Relaxed structures: In0.3125Ga0.6875As0.375Sb0.625/AlAs0.5Sb0.5 on InAs(001)

Each layer is strained to the substrate's lattice, and an alloy is one quasirandom cell.

A superlattice of the two layers (Al24As25Ga18In6Sb23), relaxed in r2SCAN:
96
Lattice="8.6069 0 0 0 8.6069 0 0 0 35.3658" pbc="T T T"
Ga 0.065 0.039 0.713
Ga 4.237 0.128 0.719
Ga 4.21 4.164 0.702
Ga 0.08 4.264 0.728
As 2.158 0.117 2.104
As 2.172 4.177 2.139
Sb 6.444 0.041 2.197
Sb 6.417 4.262 2.206
Ga 2.159 2.124 3.624
In 2.236 6.47 3.552
Ga 6.33 6.471 3.668
Ga 6.455 2.134 3.793
As 0.032 2.146 5.05
As 4.284 2.059 5.108
Sb 8.509 6.445 5.119
As 4.37 6.547 5.153
Ga 4.329 0.003 6.597
In 4.334 4.297 6.604
In 8.577 0.112 6.726
In 8.57 4.176 6.732
Sb 2.275 8.553 8.267
Sb 6.327 0.045 8.4
Sb 2.187 4.369 8.361
Sb 6.407 4.257 8.503
Ga 2.178 6.484 9.901
In 2.27 2.133 9.994
Ga 6.432 6.48 9.97
Ga 6.311 2.126 10.078
Sb 8.539 2.132 11.55
Sb 0.044 6.478 11.497
Sb 4.265 6.458 11.528
As 4.354 2.149 11.595
Ga 4.239 0.107 13.006
Ga 4.246 4.195 13.012
Ga 0.092 0.005 13.101
Ga 0.072 4.299 13.073
As 2.186 4.183 14.441
Sb 6.43 0.005 14.525
As 2.198 0.114 14.46
Sb 6.432 4.299 14.557
In 2.264 6.447 15.888
Ga 2.176 2.152 15.955
Ga 6.445 2.128 16.093
Ga 6.33 6.479 16.057
As 0.021 2.132 17.385
As 4.295 2.14 17.433
As 4.362 6.469 17.538
Sb 8.547 6.464 17.48
Al 8.525 4.157 18.823
Al 4.4 4.278 18.799
Al 4.311 0.031 18.857
Al 0.009 0.135 18.886
As 2.155 0.047 20.229
As 6.464 0.052 20.213
As 6.463 4.249 20.231
Sb 2.156 4.277 20.276
Al 6.544 6.467 21.514
Al 6.451 2.136 21.635
Al 2.053 6.591 21.638
Al 2.167 2.035 21.739
As 4.344 2.104 23.045
As 8.577 2.117 23.013
As 8.563 6.499 23.002
Sb 4.337 6.486 23.053
Al 8.598 4.302 24.312
Al 8.503 0.012 24.42
Al 4.311 4.171 24.438
Al 4.429 0.116 24.547
Sb 2.123 0.035 25.95
As 6.506 0.049 25.934
Sb 2.111 4.262 25.948
Sb 6.495 4.276 25.949
Al 6.467 6.591 27.338
Al 6.574 2.036 27.457
Al 2.152 6.456 27.47
Al 2.02 2.143 27.585
Sb 4.344 2.117 28.978
As 8.551 2.105 28.989
Sb 4.358 6.497 28.977
Sb 8.562 6.485 28.973
Al 8.473 4.187 30.378
Al 8.586 0.1 30.496
Al 4.459 4.304 30.494
Al 4.318 0.007 30.611
Sb 2.121 4.285 31.824
As 2.106 0.037 31.878
As 6.498 0.021 31.935
As 6.51 4.278 31.931
Al 2.015 6.555 33.246
Al 2.13 2.072 33.324
Al 6.477 2.143 33.315
Al 6.589 6.46 33.266
As 4.291 2.133 34.613
As 0.009 2.144 34.678
As 0.026 6.468 34.731
Sb 4.277 6.462 34.669
